Relaxed structures: R-3m PdCoO2(0001) on I4/mcm Ta5Ge3(101)

8 cells of PdCoO2(0001) on 1 of Ta5Ge3(101), with [41-50] along [1-1-1]; the film is strained by +3.3% and +0.4% in the plane and −0.5% along its normal. The learned potential PET-MAD placed the film on the substrate, for up to three pairs of terminations. DFT then relaxed up to 6 Å on each side of the interface, with the rest of the substrate held and the rest of the film rigid, and the same atoms of each slab alone.

The interface (16 Co, 18 Ge, 32 O, 16 Pd and 30 Ta atoms), relaxed in r2SCAN+rVV10:
112
Lattice="7.5759 0 0 0.8725 7.5255 0 0 0 38.4" pbc="T T F"
Ta 7.163 3.506 7.4
Ge 4.681 4.25 7.356
Ge 3.163 0.595 7.481
Ta 0.526 0.767 7.672
Ge 1.169 5.558 7.684
Ta 6.257 6.411 7.827
Ta 2.31 3.112 8.12
Ta 5.314 1.737 8.594
Ta 3.375 5.975 9.138
Ge 7.685 2.306 9.795
Ta 6.348 4.605 9.87
Ta 8.169 7.21 9.933
Ge 3.99 3.524 10.031
Ta 2.521 1.191 10.222
Ge 5.48 7.088 10.454
Ta 1.528 4.317 10.822
Ta 5.488 1.855 11.559
Ge 2.373 6.611 11.906
Ta 4.485 5.004 12.212
Ge 3.054 2.72 12.335
Ta 7.278 6.483 12.335
Ta 0.621 1.561 12.457
Ge 6.842 3.845 12.716
Ta 3.613 0.206 13.137
Ta 1.622 4.457 13.822
Ge 5.969 0.818 14.243
Ta 4.614 3.102 14.502
Ge 2.181 1.943 14.625
Ta 6.405 5.706 14.625
Ta 1.641 7.193 14.737
Ge 3.741 5.589 15.01
Ta 7.343 2.786 15.414
Ta 3.737 0.324 16.166
Ge 8.15 5.029 16.531
Ta 2.743 3.476 16.772
Ge 1.31 1.205 16.942
Ta 6.548 0.028 16.953
Ta 5.478 4.957 16.995
Ge 5.171 2.35 17.111
Ta 2.656 6.206 17.654
Ta 7.444 2.854 18.5
Ta 2.766 1.636 19.066
Ta 7.202 5.688 19.176
Ge 4.689 6.55 19.161
Ta 4.668 3.847 19.3
Ge 2 4.225 19.342
Ge 0.434 0.24 19.373
Ta 5.465 0.964 19.361
Pd 2.672 6.184 20.936
Pd 1.085 1.578 21.279
Pd 5.966 2.582 21.305
Pd 8.063 4.318 21.306
Pd 5.445 5.327 21.337
Pd 3.828 0.598 21.366
Pd 3.198 3.298 21.371
Pd 7.493 7.204 21.4
O 1.115 1.556 23.404
O 5.948 2.497 23.428
O 3.224 3.421 23.443
O 8.062 4.374 23.417
O 5.34 5.321 23.442
O 2.606 6.25 23.363
O 3.845 0.607 23.45
O 7.438 7.192 23.459
Co 2.214 0.294 24.345
Co 7.066 1.246 24.366
Co 4.333 2.187 24.379
Co 1.601 3.122 24.363
Co 6.443 4.072 24.371
Co 3.707 5.016 24.355
Co 0.994 5.943 24.351
Co 5.825 6.887 24.389
O 5.448 0.945 25.31
O 2.704 1.872 25.304
O 7.556 2.821 25.298
O 4.821 3.767 25.307
O 2.091 4.704 25.293
O 6.945 5.639 25.309
O 4.188 6.582 25.299
O 1.476 7.519 25.294
Pd 5.447 0.934 27.292
Pd 2.715 1.875 27.292
Pd 7.559 2.816 27.292
Pd 4.827 3.756 27.292
Pd 2.095 4.697 27.292
Pd 6.939 5.638 27.292
Pd 4.207 6.578 27.292
Pd 1.475 7.519 27.292
O 5.452 0.931 29.258
O 2.72 1.871 29.258
O 7.564 2.812 29.258
O 4.832 3.753 29.258
O 2.1 4.694 29.258
O 6.944 5.634 29.258
O 4.212 6.575 29.258
O 1.48 7.516 29.258
Co 3.831 0.625 30.222
Co 1.099 1.566 30.222
Co 5.943 2.507 30.222
Co 3.211 3.447 30.222
Co 8.055 4.388 30.222
Co 5.323 5.329 30.222
Co 2.591 6.269 30.222
Co 7.435 7.21 30.222
O 2.213 0.316 31.067
O 7.057 1.257 31.067
O 4.325 2.198 31.067
O 1.593 3.138 31.067
O 6.437 4.079 31.067
O 3.705 5.02 31.067
O 0.973 5.96 31.067
O 5.817 6.901 31.067

The strained slab of R-3m PdCoO2(0001) alone (16 Co, 32 O and 16 Pd atoms), relaxed in r2SCAN+rVV10:
64
Lattice="7.5759 0 0 0.8725 7.5255 0 0 0 23.04" pbc="T T F"
Pd 3.837 0.607 6.684
Pd 1.105 1.547 6.684
Pd 5.949 2.488 6.684
Pd 3.217 3.429 6.684
Pd 8.061 4.369 6.684
Pd 5.329 5.31 6.684
Pd 2.597 6.251 6.684
Pd 7.441 7.191 6.684
O 3.846 0.588 8.711
O 1.114 1.528 8.712
O 5.958 2.469 8.711
O 3.226 3.409 8.711
O 8.07 4.35 8.711
O 5.338 5.29 8.712
O 2.606 6.231 8.711
O 7.451 7.172 8.712
Co 2.224 0.281 9.649
Co 7.068 1.222 9.649
Co 4.336 2.163 9.648
Co 1.604 3.103 9.648
Co 6.448 4.044 9.648
Co 3.716 4.985 9.648
Co 0.984 5.925 9.649
Co 5.829 6.866 9.648
O 5.446 0.916 10.59
O 2.715 1.857 10.59
O 7.559 2.798 10.59
O 4.827 3.739 10.59
O 2.095 4.679 10.59
O 6.938 5.62 10.59
O 4.207 6.56 10.59
O 1.475 7.501 10.589
Pd 5.451 0.913 12.587
Pd 2.719 1.853 12.587
Pd 7.563 2.794 12.587
Pd 4.831 3.735 12.587
Pd 2.099 4.676 12.587
Pd 6.943 5.616 12.587
Pd 4.211 6.557 12.587
Pd 1.479 7.498 12.587
O 5.456 0.909 14.553
O 2.724 1.85 14.553
O 7.568 2.791 14.553
O 4.836 3.732 14.553
O 2.104 4.672 14.553
O 6.948 5.613 14.553
O 4.216 6.554 14.553
O 1.484 7.494 14.553
Co 3.835 0.604 15.516
Co 1.103 1.544 15.516
Co 5.947 2.485 15.516
Co 3.215 3.426 15.516
Co 8.059 4.367 15.516
Co 5.327 5.307 15.516
Co 2.595 6.248 15.516
Co 7.439 7.189 15.516
O 2.217 0.295 16.362
O 7.061 1.236 16.362
O 4.329 2.176 16.362
O 1.597 3.117 16.362
O 6.441 4.058 16.362
O 3.709 4.998 16.362
O 0.978 5.939 16.362
O 5.822 6.88 16.362

The interface (16 Co, 18 Ge, 32 O, 16 Pd and 30 Ta atoms), relaxed in r2SCAN+rVV10:
112
Lattice="7.5759 0 0 0.8725 7.5255 0 0 0 38.4" pbc="T T F"
Ge 3.168 0.622 7.204
Ge 4.812 4.164 7.41
Ta 0.569 0.57 7.517
Ta 6.141 6.508 7.612
Ge 0.971 5.353 7.771
Ta 2.313 3.03 7.895
Ta 5.354 1.666 8.382
Ta 3.363 6.031 8.854
Ge 7.702 2.324 9.5
Ta 6.409 4.652 9.68
Ge 4.01 3.542 9.807
Ta 8.183 7.232 9.77
Ta 2.557 1.222 9.987
Ge 5.467 7.077 10.243
Ta 1.547 4.332 10.549
Ta 5.487 1.854 11.318
Ge 2.388 6.609 11.702
Ta 4.496 5.013 11.975
Ge 3.061 2.738 12.106
Ta 7.31 6.481 12.102
Ta 0.621 1.561 12.224
Ge 6.842 3.845 12.483
Ta 3.613 0.206 12.904
Ta 1.622 4.457 13.588
Ge 5.969 0.818 14.009
Ta 4.614 3.102 14.268
Ge 2.181 1.943 14.391
Ta 6.405 5.706 14.391
Ta 1.622 7.185 14.514
Ge 3.744 5.583 14.793
Ta 7.341 2.784 15.159
Ta 3.76 0.337 15.878
Ge 0.623 5.092 16.248
Ta 2.739 3.471 16.506
Ge 1.339 1.162 16.712
Ta 6.513 0.059 16.841
Ta 5.517 4.938 16.765
Ge 5.11 2.352 16.947
Ta 2.701 6.219 17.531
Ta 7.472 2.942 18.02
Ge 5.039 6.788 18.575
Ta 2.877 1.621 18.883
Ge 1.958 4.107 19.038
Ta 7.407 5.732 19.014
Ta 4.653 3.943 19.194
Ge 0.526 0.454 19.287
Ta 5.652 1.283 19.401
Ta 3.013 6.073 20.457
Pd 6.922 3.644 20.665
Pd 5.647 7.049 21.198
Pd 2.123 0.79 21.442
Pd 4.36 2.183 21.372
Pd 2.037 3.612 21.387
Pd 7.071 1.078 21.511
Pd 0.712 5.949 21.49
Pd 4.734 4.713 21.748
O 2.159 0.513 23.536
O 7.012 1.443 23.541
O 4.307 2.374 23.513
O 1.577 3.345 23.477
O 6.378 4.281 23.485
O 3.67 5.236 23.548
O 5.761 7.084 23.48
O 0.935 6.151 23.564
Co 7.503 3.037 24.433
Co 0.55 0.204 24.488
Co 5.393 1.136 24.462
Co 2.666 2.091 24.458
Co 4.784 3.963 24.48
Co 2.043 4.906 24.474
Co 6.876 5.84 24.458
Co 4.157 6.795 24.468
O 3.774 0.846 25.401
O 1.043 1.799 25.396
O 5.896 2.715 25.396
O 3.157 3.655 25.402
O 7.991 4.595 25.395
O 5.263 5.542 25.402
O 2.536 6.483 25.412
O 7.366 7.415 25.405
Pd 3.778 0.835 27.391
Pd 1.046 1.776 27.391
Pd 5.89 2.717 27.391
Pd 3.158 3.658 27.391
Pd 8.002 4.598 27.391
Pd 5.27 5.539 27.391
Pd 2.539 6.479 27.391
Pd 7.383 7.42 27.391
O 3.783 0.832 29.357
O 1.051 1.773 29.357
O 5.895 2.713 29.357
O 3.163 3.654 29.357
O 8.007 4.595 29.357
O 5.275 5.535 29.357
O 2.544 6.476 29.357
O 7.388 7.417 29.357
Co 2.162 0.526 30.32
Co 7.006 1.467 30.32
Co 4.274 2.408 30.32
Co 1.542 3.349 30.32
Co 6.386 4.289 30.32
Co 3.655 5.23 30.32
Co 0.923 6.17 30.32
Co 5.767 7.111 30.32
O 0.544 0.217 31.166
O 5.388 1.158 31.166
O 2.656 2.099 31.166
O 7.5 3.04 31.166
O 4.769 3.98 31.166
O 2.037 4.921 31.166
O 6.881 5.862 31.166
O 4.149 6.802 31.166

The interface (16 Co, 18 Ge, 32 O, 16 Pd and 30 Ta atoms), relaxed in r2SCAN+rVV10:
112
Lattice="7.5759 0 0 0.8725 7.5255 0 0 0 38.4" pbc="T T F"
Ta 3.309 5.873 7.065
Ge 4.755 3.852 7.464
Ge 3.346 0.684 7.558
Ta 7.198 3.397 7.84
Ta 0.748 0.693 8.166
Ta 6.06 6.332 8.227
Ge 1.056 5.489 8.444
Ta 2.396 3.045 8.503
Ta 5.337 1.665 9.024
Ta 3.461 5.962 9.678
Ge 7.689 2.296 10.235
Ta 6.361 4.606 10.339
Ge 4.022 3.493 10.449
Ta 8.175 7.228 10.434
Ta 2.527 1.202 10.671
Ge 5.517 7.12 10.886
Ta 1.523 4.329 11.215
Ta 5.494 1.858 12.025
Ge 2.372 6.612 12.393
Ta 4.485 5.004 12.652
Ge 3.054 2.72 12.775
Ta 7.278 6.483 12.775
Ta 0.621 1.561 12.898
Ge 6.842 3.845 13.157
Ta 3.613 0.206 13.578
Ta 1.622 4.457 14.262
Ge 5.969 0.818 14.683
Ta 4.611 3.092 14.938
Ge 2.174 1.927 15.065
Ta 6.383 5.702 15.074
Ta 1.622 7.19 15.215
Ge 3.737 5.58 15.44
Ta 7.327 2.788 15.887
Ta 3.716 0.329 16.564
Ge 0.627 5.07 16.923
Ta 2.745 3.455 17.177
Ge 1.265 1.194 17.417
Ta 5.508 4.913 17.387
Ta 7.317 7.521 17.441
Ge 5.129 2.303 17.667
Ta 2.749 6.19 18.142
Ta 7.36 2.809 19.053
Ge 5.089 6.829 19.268
Ta 2.877 1.601 19.456
Ta 7.383 5.614 19.599
Ge 0.387 0.265 19.719
Ta 4.676 4.033 19.715
Ge 2.03 4.138 19.717
Pd 2.745 6.12 21.238
Pd 3.999 0.455 21.539
Pd 5.986 2.489 21.464
Pd 1.131 1.55 21.589
Pd 3.26 3.205 21.703
Pd 0.507 4.214 21.673
Pd 5.557 5.299 21.672
Pd 7.589 7.144 21.695
O 2.629 6.152 23.648
O 3.879 0.513 23.68
O 1.136 1.464 23.693
O 5.971 2.393 23.692
O 0.508 4.277 23.74
O 3.246 3.325 23.752
O 5.356 5.227 23.751
O 7.458 7.099 23.756
Co 2.244 0.199 24.614
Co 1.014 5.856 24.65
Co 7.083 1.154 24.652
Co 4.361 2.085 24.655
Co 1.623 3.023 24.666
Co 6.459 3.968 24.663
Co 3.726 4.922 24.653
Co 5.844 6.797 24.672
O 5.469 0.85 25.593
O 2.732 1.768 25.588
O 7.573 2.722 25.59
O 4.841 3.663 25.597
O 2.113 4.61 25.59
O 6.961 5.547 25.602
O 4.208 6.496 25.583
O 1.508 7.43 25.581
Pd 5.469 0.84 27.58
Pd 2.737 1.781 27.58
Pd 7.581 2.721 27.58
Pd 4.849 3.662 27.58
Pd 2.117 4.603 27.58
Pd 6.961 5.543 27.58
Pd 4.229 6.484 27.58
Pd 1.497 7.425 27.58
O 5.474 0.837 29.546
O 2.742 1.777 29.546
O 7.586 2.718 29.546
O 4.854 3.659 29.546
O 2.122 4.599 29.546
O 6.966 5.54 29.546
O 4.234 6.481 29.546
O 1.502 7.421 29.546
Co 3.853 0.531 30.509
Co 1.121 1.472 30.509
Co 5.965 2.412 30.509
Co 3.233 3.353 30.509
Co 0.501 4.294 30.509
Co 5.345 5.234 30.509
Co 2.613 6.175 30.509
Co 7.457 7.116 30.509
O 2.235 0.222 31.355
O 7.079 1.163 31.355
O 4.347 2.103 31.355
O 1.615 3.044 31.355
O 6.459 3.985 31.355
O 3.727 4.925 31.355
O 0.995 5.866 31.355
O 5.839 6.807 31.355
